Relaxed structures from a DFT study of these cases:
- MoO2Cl2 adsorbed on a full inhibitor layer of butyltrihydroxysilane (bound by Si(nBu)(OH)3 + OH* → SiC4H11O3* + H2O; 3.6 per nm²) on amorphous Al2O3 with 7.2 OH per nm²
- the reaction [C4H10O3Si]H* + MoO2Cl2 → [C4H10O3Si]MoO2Cl* + HCl at a full inhibitor layer of butyltrihydroxysilane (bound by Si(nBu)(OH)3 + OH* → SiC4H11O3* + H2O; 3.6 per nm²) on amorphous Al2O3 with 7.2 OH per nm²
- the reaction O-H* + MoO2Cl2 → O-MoO2Cl* + HCl at a full inhibitor layer of butyltrihydroxysilane (bound by Si(nBu)(OH)3 + OH* → SiC4H11O3* + H2O; 3.6 per nm²) on amorphous Al2O3 with 7.2 OH per nm²
- MoO2Cl2 adsorbed on a full inhibitor layer of butyltrihydroxysilane (bound by Si(nBu)(OH)3 + OH* → SiC4H11O3* + H2O; 3.6 per nm²), less one molecule per cell, on amorphous Al2O3 with 7.2 OH per nm²
- the reaction O-H* + MoO2Cl2 → O-MoO2Cl* + HCl at a full inhibitor layer of butyltrihydroxysilane (bound by Si(nBu)(OH)3 + OH* → SiC4H11O3* + H2O; 3.6 per nm²), less one molecule per cell, on amorphous Al2O3 with 7.2 OH per nm²
- the reaction [C4H10O3Si]H* + MoO2Cl2 → [C4H10O3Si]MoO2Cl* + HCl at a full inhibitor layer of butyltrihydroxysilane (bound by Si(nBu)(OH)3 + OH* → SiC4H11O3* + H2O; 3.6 per nm²), less one molecule per cell, on amorphous Al2O3 with 7.2 OH per nm²

They can include metastable forms and reference structures, such as a clean host or a free molecule. Learned potentials proposed many of the starting structures, and made any amorphous part.

A slab (Al36C12H44O67Si3), relaxed in r2SCAN+rVV10 with the first 52 atoms held:
162
Lattice="10.3634 0 0 -0.0736 10.699 0 0 0 30" pbc="T T F"
H 0.559 4.656 6
H 9.607 0.713 6.199
H 5.632 10.403 6.731
O 0.467 5.129 6.829
O 9.748 10.666 6.761
H 9.216 6.821 7.071
O 5.081 10.394 7.52
H 5.85 3.325 7.611
H 1.074 0.032 7.696
O 8.667 6.339 7.703
O 9.895 2.857 7.856
O 7.309 9.059 7.923
O 7.394 1.112 8.008
O 5.21 2.731 8.013
O 2.407 3.369 8.13
Al 9.449 4.684 8.081
Al 1.776 5.05 8.104
O 2.843 6.349 8.106
Al 8.641 10.293 8.097
O 1.708 0.529 8.281
Al 1.059 2.227 8.485
Al 5.694 1.061 8.626
O 7.882 4.029 8.639
O 9.609 8.793 8.656
Al 8.473 2.212 8.85
Al 5.698 9.097 8.78
Al 8.071 7.672 8.858
O 3.776 9.044 9.201
Al 3.864 3.176 9.336
O 0.419 4.942 9.326
O 9.387 0.712 9.424
Al 3.141 7.388 9.432
O 4.031 1.361 9.509
O 6.329 7.542 9.528
Al 2.936 10.63 9.5
O 5.972 10.427 9.972
Al 6.879 4.149 10.114
O 0.801 2.328 10.245
O 5.134 4.168 10.174
Al 10.305 8.272 10.16
O 1.593 7.613 10.329
O 9.011 7.104 10.36
O 7.605 2.534 10.503
O 2.728 4.054 10.619
Al 0.226 0.58 10.739
O 4.096 6.629 10.674
Al 0.954 4.024 10.781
O 1.936 10.629 10.955
O 7.274 5.504 11.122
Al 5.875 6.843 11.183
O 9.971 9.604 11.252
Al 4.009 4.947 11.604
Al 5.924 10.11 11.638
Al 8.876 5.952 11.724
O 10.047 4.567 11.96
Al 8.02 1.819 12.082
Al 1.991 7.252 12.083
O 9.741 1.326 12.197
O 6.398 8.43 12.187
O 4.401 10.512 12.446
O 6.916 0.546 12.575
O 2.468 5.624 12.566
O 5.233 5.969 12.612
O 4.515 3.565 12.739
O 0.28 7.443 12.7
Al 2.565 10.378 12.732
Al 10.077 9.137 12.901
O 2.76 8.495 13.064
O 2.256 1.467 13.245
O 7.645 3.104 13.207
O 0.875 10.219 13.548
O 8.614 5.969 13.555
Al 0.389 1.197 13.682
Al 3.463 2.595 13.753
Al 6.004 3.318 13.769
Al 9.645 4.419 13.814
Al 7.065 8.473 13.874
Al 5.247 0.231 14.016
O 8.812 8.651 14.001
O 0.24 2.912 14.324
Al 2.283 5.333 14.314
Al 5.139 6.119 14.313
O 5.014 1.907 14.465
O 0.573 5.511 14.542
Al 9.994 7.056 14.488
H 1.161 3.24 14.646
O 6.478 9.948 14.745
O 3.547 10.186 14.729
O 2.623 3.701 14.814
O 6.497 7.122 14.815
O 9.343 0.895 14.877
O 6.013 4.68 14.891
O 3.501 6.543 14.852
Al 2.875 8.32 14.934
O 1.053 8.061 15.246
Al 7.571 5.625 15.273
O 8.663 4.171 15.368
H 3.193 10.681 15.487
Al 7.963 0.018 15.563
Al 9.088 2.501 15.73
O 9.037 6.77 16.003
H 0.833 8.41 16.117
O 7.475 1.679 16.159
H 2.498 2.323 16.235
O 2.213 1.462 16.599
O 3.315 8.493 16.646
H 6.806 1.875 16.818
O 8.151 9.669 16.897
O 10.135 2.51 17.132
O 7.228 5.762 17.226
H 4.712 4.316 17.301
H 6.651 8.768 17.301
H 2.232 4.177 17.392
H 4.014 5.931 17.402
H 6.573 6.482 17.403
H 8.908 9.9 17.449
H 4.032 0.431 17.477
H 9.913 4.271 17.623
Si 8.818 6.306 17.558
O 5.886 8.206 17.559
O 4.727 10.563 17.614
Si 0.969 1.61 17.713
Si 4.415 8.932 17.727
O 0.411 0.063 17.903
C 4.139 4.991 17.943
O 9.772 5.12 18.081
C 2.794 4.383 18.312
H 0.898 10.179 18.427
H 3.71 2.473 18.677
H 8.189 8.375 18.728
H 4.743 5.185 18.835
H 2.18 5.102 18.863
H 1.718 8.501 18.945
C 8.79 7.501 18.966
C 2.947 3.111 19.14
H 9.809 7.856 19.164
C 1.642 2.317 19.302
C 3.806 8.454 19.421
H 3.875 7.362 19.487
H 0.866 2.958 19.735
C 2.38 8.905 19.727
H 2.346 10.002 19.664
H 1.791 1.503 20.021
H 7.229 6.415 20.001
H 3.345 3.378 20.125
C 8.221 6.826 20.225
H 4.496 8.85 20.175
H 8.846 5.975 20.513
H 0.989 6.588 20.468
C 1.834 8.489 21.092
H 7.482 8.647 21.088
H 2.605 6.455 21.158
C 1.653 6.984 21.241
H 0.871 8.986 21.253
C 8.093 7.791 21.397
H 9.083 8.194 21.64
H 2.506 8.863 21.872
H 1.221 6.734 22.211
H 6.481 6.76 22.413
C 7.484 7.137 22.629
H 8.088 6.29 22.962
H 7.405 7.839 23.46

A slab (Al36C12H44O67Si3), relaxed in r2SCAN+rVV10 with the first 52 atoms held:
162
Lattice="10.3634 0 0 -0.0736 10.699 0 0 0 30" pbc="T T F"
H 0.559 4.656 6
H 9.607 0.713 6.199
H 5.632 10.403 6.731
O 0.467 5.129 6.829
O 9.748 10.666 6.761
H 9.216 6.821 7.071
O 5.081 10.394 7.52
H 5.85 3.325 7.611
H 1.074 0.032 7.696
O 8.667 6.339 7.703
O 9.895 2.857 7.856
O 7.309 9.059 7.923
O 7.394 1.112 8.008
O 5.21 2.731 8.013
O 2.407 3.369 8.13
Al 9.449 4.684 8.081
Al 1.776 5.05 8.104
O 2.843 6.349 8.106
Al 8.641 10.293 8.097
O 1.708 0.529 8.281
Al 1.059 2.227 8.485
Al 5.694 1.061 8.626
O 7.882 4.029 8.639
O 9.609 8.793 8.656
Al 8.473 2.212 8.85
Al 5.698 9.097 8.78
Al 8.071 7.672 8.858
O 3.776 9.044 9.201
Al 3.864 3.176 9.336
O 0.419 4.942 9.326
O 9.387 0.712 9.424
Al 3.141 7.388 9.432
O 4.031 1.361 9.509
O 6.329 7.542 9.528
Al 2.936 10.63 9.5
O 5.972 10.427 9.972
Al 6.879 4.149 10.114
O 0.801 2.328 10.245
O 5.134 4.168 10.174
Al 10.305 8.272 10.16
O 1.593 7.613 10.329
O 9.011 7.104 10.36
O 7.605 2.534 10.503
O 2.728 4.054 10.619
Al 0.226 0.58 10.739
O 4.096 6.629 10.674
Al 0.954 4.024 10.781
O 1.936 10.629 10.955
O 7.274 5.504 11.122
Al 5.875 6.843 11.183
O 9.971 9.604 11.252
Al 4.009 4.947 11.604
Al 8.874 5.952 11.722
Al 5.941 10.123 11.652
O 10.048 4.568 11.96
Al 8.052 1.811 12.069
Al 1.988 7.258 12.086
O 9.775 1.337 12.204
O 6.385 8.418 12.181
O 7.027 0.493 12.537
O 4.411 10.515 12.485
O 2.462 5.625 12.558
O 5.231 5.959 12.611
O 4.518 3.551 12.727
O 0.275 7.452 12.707
Al 2.552 10.374 12.727
Al 10.058 9.143 12.903
O 2.766 8.494 13.073
O 2.258 1.459 13.234
O 7.653 3.094 13.197
O 8.613 5.972 13.552
O 0.87 10.209 13.551
Al 0.4 1.19 13.701
Al 3.462 2.588 13.74
Al 6.009 3.302 13.744
Al 9.645 4.419 13.809
Al 7.049 8.462 13.86
O 8.796 8.661 14.015
Al 5.142 0.186 14.103
O 0.231 2.907 14.334
Al 2.278 5.326 14.302
Al 5.134 6.103 14.312
O 5.011 1.894 14.466
O 0.572 5.515 14.54
Al 9.992 7.057 14.495
H 1.152 3.237 14.647
O 6.428 9.929 14.729
O 2.619 3.695 14.792
O 3.493 6.528 14.845
O 6.492 7.11 14.814
O 3.481 10.188 14.783
O 9.339 0.874 14.889
O 6.014 4.66 14.879
Al 2.869 8.305 14.948
Al 7.568 5.614 15.268
O 1.047 8.067 15.27
O 8.664 4.169 15.357
Al 7.919 0.021 15.516
H 3.123 10.683 15.546
Al 9.058 2.493 15.71
O 9.029 6.764 16.002
H 0.769 8.584 16.036
O 7.418 1.695 16.074
H 2.365 2.27 16.114
O 2.006 1.401 16.372
H 6.61 2.039 16.458
O 3.392 8.448 16.637
O 8.019 9.724 16.915
O 10.03 2.438 17.167
H 4.7 4.228 17.179
O 7.264 5.674 17.223
H 6.684 8.541 17.248
H 2.213 4.088 17.354
H 3.993 5.826 17.401
H 6.599 6.382 17.435
H 8.836 9.875 17.41
Si 8.846 6.244 17.545
Si 0.896 1.497 17.611
H 9.911 4.192 17.646
O 5.943 7.985 17.582
O 4.866 10.404 17.602
Si 4.499 8.786 17.732
O 0.286 10.631 17.775
C 4.145 4.856 17.881
H 5.73 10.633 17.96
O 9.828 5.075 18.053
C 2.821 4.212 18.259
H 0.856 10.073 18.317
H 3.696 2.246 18.374
H 8.256 8.342 18.689
H 4.78 5.004 18.761
H 2.237 4.878 18.903
C 8.824 7.45 18.943
H 1.776 8.361 18.852
C 3.011 2.871 18.959
C 1.694 2.111 19.179
H 9.851 7.774 19.151
C 3.842 8.33 19.412
H 3.907 7.24 19.5
H 2.375 9.884 19.538
C 2.404 8.791 19.646
H 0.972 2.756 19.693
H 1.865 1.262 19.85
H 3.505 3.046 19.922
H 7.222 6.413 19.966
C 8.218 6.808 20.202
H 4.499 8.738 20.191
H 1.019 6.488 20.398
H 8.823 5.951 20.514
C 1.808 8.42 21.004
H 7.499 8.655 21.023
H 0.837 8.916 21.11
H 2.589 6.398 21.193
C 1.63 6.919 21.197
C 8.087 7.793 21.358
H 9.079 8.18 21.614
H 2.446 8.825 21.797
H 1.139 6.698 22.147
H 6.436 6.805 22.355
C 7.44 7.169 22.586
H 8.024 6.318 22.945
H 7.355 7.885 23.405

A slab (Al36C12H44O67Si3), relaxed in r2SCAN+rVV10 with the first 52 atoms held:
162
Lattice="10.3634 0 0 -0.0736 10.699 0 0 0 30" pbc="T T F"
H 0.559 4.656 6
H 9.607 0.713 6.199
H 5.632 10.403 6.731
O 0.467 5.129 6.829
O 9.748 10.666 6.761
H 9.216 6.821 7.071
O 5.081 10.394 7.52
H 5.85 3.325 7.611
H 1.074 0.032 7.696
O 8.667 6.339 7.703
O 9.895 2.857 7.856
O 7.309 9.059 7.923
O 7.394 1.112 8.008
O 5.21 2.731 8.013
O 2.407 3.369 8.13
Al 9.449 4.684 8.081
Al 1.776 5.05 8.104
O 2.843 6.349 8.106
Al 8.641 10.293 8.097
O 1.708 0.529 8.281
Al 1.059 2.227 8.485
Al 5.694 1.061 8.626
O 7.882 4.029 8.639
O 9.609 8.793 8.656
Al 8.473 2.212 8.85
Al 5.698 9.097 8.78
Al 8.071 7.672 8.858
O 3.776 9.044 9.201
Al 3.864 3.176 9.336
O 0.419 4.942 9.326
O 9.387 0.712 9.424
Al 3.141 7.388 9.432
O 4.031 1.361 9.509
O 6.329 7.542 9.528
Al 2.936 10.63 9.5
O 5.972 10.427 9.972
Al 6.879 4.149 10.114
O 0.801 2.328 10.245
O 5.134 4.168 10.174
Al 10.305 8.272 10.16
O 1.593 7.613 10.329
O 9.011 7.104 10.36
O 7.605 2.534 10.503
O 2.728 4.054 10.619
Al 0.226 0.58 10.739
O 4.096 6.629 10.674
Al 0.954 4.024 10.781
O 1.936 10.629 10.955
O 7.274 5.504 11.122
Al 5.875 6.843 11.183
O 9.971 9.604 11.252
Al 4.009 4.947 11.604
Al 5.912 10.096 11.63
Al 8.88 5.955 11.731
O 10.054 4.569 11.963
Al 8.018 1.811 12.083
Al 1.979 7.265 12.076
O 9.744 1.328 12.208
O 6.386 8.426 12.205
O 4.398 10.53 12.431
O 6.889 0.542 12.58
O 2.471 5.645 12.561
O 5.245 5.962 12.625
O 4.487 3.556 12.747
O 0.263 7.429 12.674
Al 2.567 10.406 12.71
Al 10.094 9.134 12.901
O 2.733 8.526 13.043
O 7.613 3.119 13.158
O 2.301 1.461 13.299
O 0.881 10.235 13.536
O 8.601 5.957 13.563
Al 0.397 1.208 13.715
Al 5.996 3.37 13.711
Al 3.484 2.598 13.844
Al 9.679 4.401 13.817
Al 7.072 8.476 13.892
Al 5.331 0.248 13.966
O 8.815 8.631 13.977
O 0.308 2.926 14.316
Al 2.281 5.382 14.306
Al 5.134 6.135 14.329
O 5.09 1.922 14.488
Al 9.956 7.063 14.48
H 1.21 3.249 14.649
O 0.566 5.533 14.552
O 2.686 3.783 14.839
O 3.5 6.595 14.843
O 6.538 9.962 14.764
O 3.721 10.116 14.761
O 9.34 0.931 14.875
O 6.017 4.689 14.9
O 6.474 7.149 14.889
Al 2.827 8.356 14.905
O 0.988 8.085 15.194
O 8.663 4.111 15.311
Al 7.598 5.582 15.283
H 3.574 10.498 15.641
Al 7.959 10.696 15.612
Al 9.035 2.472 15.815
H 6.533 1.95 16.023
O 8.954 6.773 15.992
H 0.764 8.513 16.031
O 7.412 1.625 16.25
H 2.291 3.802 16.605
H 5.928 8.073 16.591
O 3.098 8.513 16.643
O 1.889 1.185 16.835
O 8.512 9.696 16.873
H 2.706 0.831 17.226
O 9.942 2.401 17.262
O 7.44 5.503 17.253
H 7.841 9.268 17.408
O 1.828 3.78 17.466
O 5.691 8.379 17.48
H 0.419 4.904 17.625
Si 8.911 6.347 17.574
O 4.235 10.623 17.57
H 7.167 4.72 17.738
Si 4.167 8.943 17.734
Si 1.099 2.315 17.751
H 5.059 0.374 17.966
O 10.145 5.478 18.097
H 7.565 7.983 18.737
H 1.63 7.903 18.85
C 8.537 7.528 18.938
H 9.282 8.329 18.964
C 3.633 8.449 19.434
H 1.763 9.538 19.469
H 3.102 0.919 19.551
C 1.213 1.969 19.568
H 3.988 7.424 19.59
C 2.113 8.511 19.624
H 0.591 1.093 19.788
H 3.246 2.636 19.875
C 2.635 1.751 20.092
H 0.744 2.812 20.093
H 4.131 9.057 20.197
H 7.748 5.998 20.267
C 8.481 6.815 20.3
H 1.485 5.939 20.401
H 9.447 6.349 20.507
H 6.581 8.941 20.454
C 1.65 8.018 20.994
H 0.579 8.214 21.092
C 1.906 6.531 21.219
H 2.972 6.306 21.277
H 5.955 7.524 21.292
C 6.699 8.323 21.347
H 4.551 0.311 21.515
C 8.107 7.752 21.45
H 8.829 8.574 21.49
C 2.704 1.445 21.584
H 2.063 0.582 21.798
H 2.142 8.605 21.779
H 4.776 2.021 21.877
C 4.125 1.162 22.054
H 2.283 2.287 22.145
H 1.452 6.191 22.152
H 6.458 8.945 22.211
H 8.209 7.207 22.394
H 4.166 0.928 23.12

A slab (Al36C12Cl2H44MoO69Si3), relaxed in r2SCAN+rVV10 with the first 52 atoms held:
167
Lattice="10.3634 0 0 -0.0736 10.699 0 0 0 30" pbc="T T F"
H 0.559 4.656 6
H 9.607 0.713 6.199
H 5.632 10.403 6.731
O 0.467 5.129 6.829
O 9.748 10.666 6.761
H 9.216 6.821 7.071
O 5.081 10.394 7.52
H 5.85 3.325 7.611
H 1.074 0.032 7.696
O 8.667 6.339 7.703
O 9.895 2.857 7.856
O 7.309 9.059 7.923
O 7.394 1.112 8.008
O 5.21 2.731 8.013
O 2.407 3.369 8.13
Al 9.449 4.684 8.081
Al 1.776 5.05 8.104
O 2.843 6.349 8.106
Al 8.641 10.293 8.097
O 1.708 0.529 8.281
Al 1.059 2.227 8.485
Al 5.694 1.061 8.626
O 7.882 4.029 8.639
O 9.609 8.793 8.656
Al 8.473 2.212 8.85
Al 5.698 9.097 8.78
Al 8.071 7.672 8.858
O 3.776 9.044 9.201
Al 3.864 3.176 9.336
O 0.419 4.942 9.326
O 9.387 0.712 9.424
Al 3.141 7.388 9.432
O 4.031 1.361 9.509
O 6.329 7.542 9.528
Al 2.936 10.63 9.5
O 5.972 10.427 9.972
Al 6.879 4.149 10.114
O 0.801 2.328 10.245
O 5.134 4.168 10.174
Al 10.305 8.272 10.16
O 1.593 7.613 10.329
O 9.011 7.104 10.36
O 7.605 2.534 10.503
O 2.728 4.054 10.619
Al 0.226 0.58 10.739
O 4.096 6.629 10.674
Al 0.954 4.024 10.781
O 1.936 10.629 10.955
O 7.274 5.504 11.122
Al 5.875 6.843 11.183
O 9.971 9.604 11.252
Al 4.009 4.947 11.604
Al 5.919 10.102 11.634
Al 8.879 5.951 11.737
O 10.049 4.555 11.971
Al 8.029 1.81 12.081
Al 1.971 7.265 12.077
O 9.757 1.338 12.197
O 6.394 8.427 12.202
O 4.393 10.509 12.437
O 2.455 5.641 12.545
O 6.917 0.534 12.569
O 5.24 5.974 12.616
O 0.253 7.433 12.687
Al 2.553 10.387 12.708
O 4.504 3.569 12.751
Al 10.069 9.134 12.906
O 2.73 8.516 13.052
O 7.653 3.102 13.197
O 2.284 1.45 13.283
O 0.87 10.22 13.543
O 8.595 5.949 13.574
Al 0.395 1.196 13.698
Al 6.012 3.328 13.741
Al 3.484 2.586 13.807
Al 9.651 4.383 13.827
Al 7.063 8.466 13.889
Al 5.266 0.218 13.994
O 8.806 8.637 14.008
Al 2.269 5.37 14.287
Al 5.142 6.113 14.319
O 5.064 1.896 14.442
O 0.277 2.885 14.398
O 0.554 5.509 14.543
Al 9.961 7.049 14.492
H 1.208 3.233 14.662
O 9.289 0.914 14.813
O 2.637 3.751 14.787
O 3.504 6.555 14.824
O 6.51 9.958 14.76
O 3.691 10.096 14.786
O 6.048 4.687 14.869
O 6.46 7.153 14.893
Al 2.851 8.323 14.916
O 1.023 8.04 15.22
Al 7.593 5.581 15.312
O 8.695 4.121 15.371
Al 7.924 0.113 15.553
H 3.596 10.466 15.685
Al 9.078 2.464 15.794
O 8.949 6.809 16.002
H 0.91 8.24 16.159
O 7.528 1.659 16.437
H 2.126 3.705 16.44
H 5.903 7.963 16.614
O 3.166 8.414 16.653
O 1.898 1.094 16.942
H 5.964 2.535 16.859
O 8.245 10.016 17.077
O 1.535 3.713 17.223
O 7.399 5.559 17.238
H 2.759 0.773 17.281
O 9.873 2.062 17.338
O 5.759 8.446 17.444
H 7.602 9.352 17.382
Cl 4.985 3.169 17.469
H 0.355 4.895 17.55
O 4.195 10.618 17.486
Si 8.879 6.358 17.588
Si 4.208 8.957 17.73
Si 1.091 2.232 17.794
H 7.024 4.835 17.761
H 4.965 0.409 17.956
O 10.121 5.476 18.066
Mo 8.103 1.067 18.423
H 7.611 8.059 18.777
O 6.576 0.483 18.886
C 8.561 7.553 18.949
H 9.344 8.318 18.99
H 1.585 8.24 19.092
H 2.989 4.373 19.179
H 1.992 9.942 19.158
O 9.193 0.268 19.426
Cl 7.936 3.156 19.414
C 3.678 8.613 19.461
C 1.278 2.161 19.631
C 2.193 8.975 19.634
H 3.451 1.961 19.685
H 3.857 7.564 19.716
H 0.978 1.156 19.944
H 0.522 2.832 20.058
H 4.294 9.208 20.147
C 2.659 2.507 20.214
C 2.982 3.999 20.207
H 7.667 6.078 20.27
C 8.483 6.813 20.299
H 5.131 3.774 20.405
H 9.402 6.242 20.457
H 6.85 9.147 20.561
H 2.171 4.536 20.713
C 4.308 4.306 20.889
H 4.538 5.374 20.858
C 1.728 9.041 21.085
H 0.704 9.429 21.104
H 2.697 2.151 21.25
H 1.182 6.953 21.255
H 6.087 7.77 21.362
C 6.915 8.482 21.425
C 8.251 7.754 21.48
H 9.066 8.484 21.519
H 2.344 9.77 21.624
C 1.777 7.694 21.795
H 4.291 4.002 21.939
H 2.798 7.311 21.861
H 6.761 9.095 22.315
H 8.311 7.17 22.404
H 1.384 7.764 22.81

A slab (Al36C12ClH43MoO69Si3), relaxed in r2SCAN+rVV10 with the first 52 atoms held:
165
Lattice="10.3634 0 0 -0.0736 10.699 0 0 0 30" pbc="T T F"
H 0.559 4.656 6
H 9.607 0.713 6.199
H 5.632 10.403 6.731
O 0.467 5.129 6.829
O 9.748 10.666 6.761
H 9.216 6.821 7.071
O 5.081 10.394 7.52
H 5.85 3.325 7.611
H 1.074 0.032 7.696
O 8.667 6.339 7.703
O 9.895 2.857 7.856
O 7.309 9.059 7.923
O 7.394 1.112 8.008
O 5.21 2.731 8.013
O 2.407 3.369 8.13
Al 9.449 4.684 8.081
Al 1.776 5.05 8.104
O 2.843 6.349 8.106
Al 8.641 10.293 8.097
O 1.708 0.529 8.281
Al 1.059 2.227 8.485
Al 5.694 1.061 8.626
O 7.882 4.029 8.639
O 9.609 8.793 8.656
Al 8.473 2.212 8.85
Al 5.698 9.097 8.78
Al 8.071 7.672 8.858
O 3.776 9.044 9.201
Al 3.864 3.176 9.336
O 0.419 4.942 9.326
O 9.387 0.712 9.424
Al 3.141 7.388 9.432
O 4.031 1.361 9.509
O 6.329 7.542 9.528
Al 2.936 10.63 9.5
O 5.972 10.427 9.972
Al 6.879 4.149 10.114
O 0.801 2.328 10.245
O 5.134 4.168 10.174
Al 10.305 8.272 10.16
O 1.593 7.613 10.329
O 9.011 7.104 10.36
O 7.605 2.534 10.503
O 2.728 4.054 10.619
Al 0.226 0.58 10.739
O 4.096 6.629 10.674
Al 0.954 4.024 10.781
O 1.936 10.629 10.955
O 7.274 5.504 11.122
Al 5.875 6.843 11.183
O 9.971 9.604 11.252
Al 4.009 4.947 11.604
Al 5.92 10.104 11.635
Al 8.878 5.953 11.734
O 10.047 4.557 11.969
Al 8.026 1.814 12.083
Al 1.97 7.265 12.077
O 9.756 1.341 12.196
O 6.392 8.425 12.198
O 4.393 10.513 12.44
O 2.454 5.641 12.546
O 6.919 0.536 12.569
O 5.241 5.974 12.62
O 0.251 7.436 12.685
Al 2.555 10.386 12.704
O 4.508 3.572 12.76
Al 10.07 9.139 12.905
O 2.733 8.516 13.048
O 7.642 3.096 13.209
O 2.283 1.453 13.279
O 0.877 10.219 13.536
O 8.593 5.957 13.568
Al 0.403 1.196 13.692
Al 3.48 2.588 13.805
Al 6.007 3.319 13.775
Al 9.648 4.392 13.822
Al 7.059 8.458 13.883
Al 5.262 0.217 14.001
O 8.802 8.649 14.005
Al 2.268 5.371 14.288
Al 5.138 6.11 14.322
O 0.271 2.891 14.385
O 5.045 1.893 14.459
O 0.553 5.512 14.541
Al 9.959 7.052 14.484
H 1.194 3.236 14.662
O 6.508 9.95 14.748
O 9.317 0.899 14.811
O 2.642 3.754 14.795
O 3.501 6.558 14.826
O 3.693 10.086 14.792
O 6.029 4.683 14.905
O 6.458 7.148 14.895
Al 2.845 8.325 14.913
O 1.016 8.044 15.21
Al 7.589 5.583 15.323
O 8.689 4.128 15.359
Al 7.945 0.087 15.526
H 3.614 10.456 15.693
Al 9.069 2.463 15.77
O 8.948 6.826 15.991
H 0.906 8.243 16.149
O 7.54 1.634 16.391
H 2.111 3.718 16.425
H 5.864 7.982 16.618
O 3.129 8.41 16.659
O 1.83 1.119 16.931
O 8.183 10.007 17.078
O 1.55 3.74 17.23
H 2.682 0.774 17.264
O 9.832 2.147 17.338
O 7.419 5.561 17.251
O 5.719 8.47 17.445
H 7.518 9.356 17.367
H 0.37 4.926 17.547
O 4.139 10.637 17.46
Si 8.892 6.388 17.579
Si 4.165 8.977 17.729
Si 1.044 2.272 17.789
H 7.195 4.764 17.762
H 4.946 0.411 17.894
O 10.138 5.513 18.06
Mo 7.97 1.114 18.342
O 6.465 0.5 18.841
H 7.602 8.071 18.762
C 8.564 7.587 18.933
H 9.327 8.372 18.961
H 1.552 8.255 19.141
H 1.944 9.961 19.144
H 2.855 4.492 19.189
Cl 7.683 3.234 19.283
O 9.093 0.396 19.375
C 3.648 8.657 19.468
H 3.439 2.086 19.567
C 1.257 2.195 19.622
C 2.162 9.013 19.649
H 3.835 7.613 19.738
H 0.988 1.183 19.938
H 0.498 2.848 20.072
H 4.266 9.267 20.138
C 2.65 2.574 20.157
C 2.911 4.078 20.199
H 5.073 3.928 20.287
H 7.71 6.107 20.271
C 8.509 6.859 20.291
H 9.44 6.311 20.452
H 6.831 9.169 20.532
C 4.257 4.41 20.829
H 2.106 4.559 20.767
H 4.447 5.486 20.829
C 1.718 9.123 21.104
H 0.694 9.51 21.128
H 2.758 2.175 21.172
H 6.093 7.78 21.336
H 1.175 7.042 21.351
C 6.906 8.509 21.398
C 8.257 7.808 21.462
H 9.056 8.556 21.493
H 2.34 9.869 21.611
H 4.304 4.066 21.865
H 2.803 7.418 21.914
C 1.781 7.799 21.855
H 6.737 9.122 22.286
H 8.329 7.236 22.392
H 1.408 7.902 22.876
